Relaxed structures: Fm-3m HgF2(100) on F-43m AlSb(100)

5 cells of HgF2(100) on 4 of AlSb(100), with [031] along [01-1]; the film is strained by −0.5% and −0.5% in the plane and +0.5% along its normal. The learned potential PET-MAD placed the film on the substrate, for up to three pairs of terminations. DFT then relaxed up to 6 Å on each side of the interface, with the rest of the substrate held and the rest of the film rigid, and the same atoms of each slab alone.

The interface (32 Al, 80 F, 40 Hg and 32 Sb atoms), relaxed in r2SCAN+rVV10:
184
Lattice="0 8.7189 0 -8.7189 0 0 0 0 60.48" pbc="T T F"
Sb -6.259 0.012 7.631
Sb -2.444 0.012 7.625
Sb -6.804 4.372 7.625
Sb -1.899 4.371 7.631
Al -8.712 0.039 8.364
Al -4.352 4.399 8.364
Al -6.523 2.194 9.211
Al -2.176 2.189 9.212
Al -6.535 6.549 9.212
Al -2.163 6.553 9.211
Sb -8.709 2.143 10.803
Sb -4.35 2.217 10.809
Sb -4.349 6.503 10.803
Sb -8.709 6.577 10.809
Al -4.359 0 12.341
Al 0 0 12.341
Al -4.359 4.359 12.341
Al 0 4.359 12.341
Sb -6.539 0 13.883
Sb -2.18 0 13.883
Sb -6.539 4.359 13.883
Sb -2.18 4.359 13.883
Al -6.539 2.18 15.424
Al -2.18 2.18 15.424
Al -6.539 6.539 15.424
Al -2.18 6.539 15.424
Sb -4.359 2.18 16.965
Sb 0 2.18 16.965
Sb -4.359 6.539 16.965
Sb 0 6.539 16.965
Al -4.359 0 18.506
Al 0 0 18.506
Al -4.359 4.359 18.506
Al 0 4.359 18.506
Sb -6.539 0 20.048
Sb -2.18 0 20.048
Sb -6.539 4.359 20.048
Sb -2.18 4.359 20.048
Al -6.539 2.18 21.589
Al -2.18 2.18 21.589
Al -6.539 6.539 21.589
Al -2.18 6.539 21.589
Sb -4.359 2.18 23.13
Sb 0 2.18 23.13
Sb -4.359 6.539 23.13
Sb 0 6.539 23.13
Al -4.359 0 24.672
Al 0 0 24.672
Al -4.359 4.359 24.672
Al 0 4.359 24.672
Sb -2.206 0.114 26.172
Sb -6.509 0.167 26.213
Sb -6.593 4.214 26.225
Sb -2.174 4.128 26.269
Al -2.176 6.515 27.435
Al -6.444 6.559 27.458
Al -2.598 1.955 28.194
Al -6.491 2.127 28.181
Sb -4.29 6.27 28.95
F -3.527 0.621 29.009
Sb -8.674 6.799 28.951
Sb -0.194 2.039 29.347
F -5.925 0.807 29.421
Sb -4.574 3.561 29.584
Al -0.223 4.509 30.098
Al -4.75 8.514 30.318
F -1.853 4.615 30.703
F -5.994 7.771 31.226
F -7.95 4.682 31.467
Hg -8.383 7.625 31.518
Hg -0.141 2.013 32.048
Hg -5.348 3.857 32.124
Hg -3.454 0.633 32.197
Hg -1.8 5.72 32.664
F -8.054 0.182 33.315
F -7.133 2.756 33.428
F -0.965 3.768 33.532
F -1.804 1.278 33.638
F -3.576 4.802 33.612
F -6.14 5.291 33.623
F -4.447 2.27 33.716
F -8.671 6.447 33.7
F -2.63 7.468 33.665
F -5.218 8.277 33.807
Hg -6.216 1.19 34.942
Hg -7.906 4.612 34.942
Hg -4.597 6.497 35.003
Hg -2.761 3.001 35.065
Hg -0.969 8.219 35.096
F -7.985 0.381 36.311
F -7.117 2.901 36.311
F -1.001 3.859 36.318
F -1.876 1.253 36.417
F -4.502 2.12 36.441
F -3.651 4.782 36.359
F -6.284 5.541 36.4
F -0.157 6.44 36.419
F -2.781 7.351 36.391
F -5.419 8.207 36.494
Hg -3.644 0.358 37.775
Hg -0.156 2.102 37.775
Hg -5.388 3.846 37.775
Hg -1.9 5.59 37.775
Hg -7.131 7.334 37.775
F -8.003 0.358 39.168
F -1.9 1.23 39.168
F -4.516 2.102 39.168
F -7.131 2.974 39.168
F -1.028 3.846 39.168
F -3.644 4.718 39.168
F -6.26 5.59 39.168
F -0.156 6.462 39.168
F -2.772 7.334 39.168
F -5.388 8.206 39.168
Hg -6.26 1.23 40.56
Hg -2.772 2.974 40.56
Hg -8.003 4.718 40.56
Hg -4.516 6.462 40.56
Hg -1.028 8.206 40.56
F -8.003 0.358 41.952
F -1.9 1.23 41.952
F -4.516 2.102 41.952
F -7.131 2.974 41.952
F -1.028 3.846 41.952
F -3.644 4.718 41.952
F -6.26 5.59 41.952
F -0.156 6.462 41.952
F -2.772 7.334 41.952
F -5.388 8.206 41.952
Hg -3.644 0.358 43.344
Hg -0.156 2.102 43.344
Hg -5.388 3.846 43.344
Hg -1.9 5.59 43.344
Hg -7.131 7.334 43.344
F -8.003 0.358 44.737
F -1.9 1.23 44.737
F -4.516 2.102 44.737
F -7.131 2.974 44.737
F -1.028 3.846 44.737
F -3.644 4.718 44.737
F -6.26 5.59 44.737
F -0.156 6.462 44.737
F -2.772 7.334 44.737
F -5.388 8.206 44.737
Hg -6.26 1.23 46.129
Hg -2.772 2.974 46.129
Hg -8.003 4.718 46.129
Hg -4.516 6.462 46.129
Hg -1.028 8.206 46.129
F -8.003 0.358 47.521
F -1.9 1.23 47.521
F -4.516 2.102 47.521
F -7.131 2.974 47.521
F -1.028 3.846 47.521
F -3.644 4.718 47.521
F -6.26 5.59 47.521
F -0.156 6.462 47.521
F -2.772 7.334 47.521
F -5.388 8.206 47.521
Hg -3.64 0.354 48.907
Hg -0.153 2.098 48.907
Hg -5.384 3.841 48.907
Hg -1.897 5.585 48.907
Hg -7.128 7.329 48.907
F -8.074 0.319 50.258
F -1.915 1.224 50.319
F -4.586 2.063 50.258
F -7.146 2.968 50.319
F -1.099 3.807 50.258
F -3.659 4.712 50.319
F -6.33 5.551 50.258
F -0.171 6.455 50.319
F -2.843 7.294 50.258
F -5.402 8.199 50.319
Hg -6.014 1.357 51.741
Hg -2.526 3.1 51.741
Hg -7.757 4.844 51.741
Hg -4.27 6.588 51.741
Hg -0.782 8.332 51.741
F -7.572 0.578 52.861
F -4.085 2.321 52.861
F -0.597 4.065 52.861
F -5.829 5.809 52.861
F -2.341 7.553 52.861

The strained slab of Fm-3m HgF2(100) alone (80 F and 40 Hg atoms), relaxed in r2SCAN+rVV10:
120
Lattice="0 8.7189 0 -8.7189 0 0 0 0 35.84" pbc="T T F"
F -1.739 1.457 7.058
F -6.974 3.195 7.054
F -3.492 4.934 7.052
F -0.003 6.687 7.06
F -5.241 8.452 7.052
Hg -3.661 0.508 8.15
Hg -0.166 2.236 8.156
Hg -5.407 3.988 8.152
Hg -1.919 5.723 8.152
Hg -7.147 7.477 8.151
F -8.28 0.363 9.528
F -4.802 2.108 9.526
F -1.306 3.846 9.529
F -6.54 5.603 9.526
F -3.059 7.347 9.523
F -2.231 1.217 9.65
F -7.45 2.956 9.649
F -3.975 4.705 9.645
F -0.484 6.441 9.641
F -5.721 8.193 9.644
Hg -6.507 1.252 10.972
Hg -3.021 3.007 10.972
Hg -8.25 4.747 10.967
Hg -4.762 6.494 10.967
Hg -1.273 8.227 10.965
F -8.248 0.385 12.336
F -4.759 2.133 12.335
F -1.266 3.878 12.341
F -6.499 5.621 12.335
F -3.01 7.366 12.335
F -2.135 1.264 12.366
F -7.365 3.01 12.37
F -3.876 4.757 12.37
F -0.393 6.496 12.373
F -5.62 8.24 12.37
Hg -3.887 0.39 13.733
Hg -0.4 2.134 13.733
Hg -5.631 3.877 13.733
Hg -2.143 5.621 13.733
Hg -7.375 7.365 13.733
F -8.247 0.39 15.125
F -2.143 1.262 15.125
F -4.759 2.134 15.125
F -7.375 3.006 15.125
F -1.272 3.877 15.125
F -3.887 4.749 15.125
F -6.503 5.621 15.125
F -0.4 6.493 15.125
F -3.015 7.365 15.125
F -5.631 8.237 15.125
Hg -6.503 1.262 16.517
Hg -3.015 3.006 16.517
Hg -8.247 4.749 16.517
Hg -4.759 6.493 16.517
Hg -1.272 8.237 16.517
F -8.247 0.39 17.909
F -2.143 1.262 17.909
F -4.759 2.134 17.909
F -7.375 3.006 17.909
F -1.272 3.877 17.909
F -3.887 4.749 17.909
F -6.503 5.621 17.909
F -0.4 6.493 17.909
F -3.015 7.365 17.909
F -5.631 8.237 17.909
Hg -3.887 0.39 19.302
Hg -0.4 2.134 19.302
Hg -5.631 3.877 19.302
Hg -2.143 5.621 19.302
Hg -7.375 7.365 19.302
F -8.247 0.39 20.694
F -2.143 1.262 20.694
F -4.759 2.134 20.694
F -7.375 3.006 20.694
F -1.272 3.877 20.694
F -3.887 4.749 20.694
F -6.503 5.621 20.694
F -0.4 6.493 20.694
F -3.015 7.365 20.694
F -5.631 8.237 20.694
Hg -6.503 1.262 22.086
Hg -3.015 3.006 22.086
Hg -8.247 4.749 22.086
Hg -4.759 6.493 22.086
Hg -1.272 8.237 22.086
F -8.247 0.39 23.478
F -2.143 1.262 23.478
F -4.759 2.134 23.478
F -7.375 3.006 23.478
F -1.272 3.877 23.478
F -3.887 4.749 23.478
F -6.503 5.621 23.478
F -0.4 6.493 23.478
F -3.015 7.365 23.478
F -5.631 8.237 23.478
Hg -3.884 0.385 24.865
Hg -0.396 2.129 24.865
Hg -5.628 3.872 24.865
Hg -2.14 5.616 24.865
Hg -7.371 7.36 24.865
F -8.317 0.351 26.216
F -4.83 2.094 26.216
F -1.342 3.838 26.216
F -6.573 5.582 26.216
F -3.086 7.326 26.216
F -2.158 1.255 26.276
F -7.389 2.999 26.276
F -3.902 4.743 26.276
F -0.414 6.487 26.276
F -5.646 8.23 26.276
Hg -6.257 1.388 27.699
Hg -2.769 3.131 27.699
Hg -8.001 4.875 27.699
Hg -4.513 6.619 27.699
Hg -1.026 8.363 27.699
F -7.816 0.609 28.818
F -4.328 2.353 28.818
F -0.841 4.097 28.818
F -6.072 5.84 28.818
F -2.584 7.584 28.818
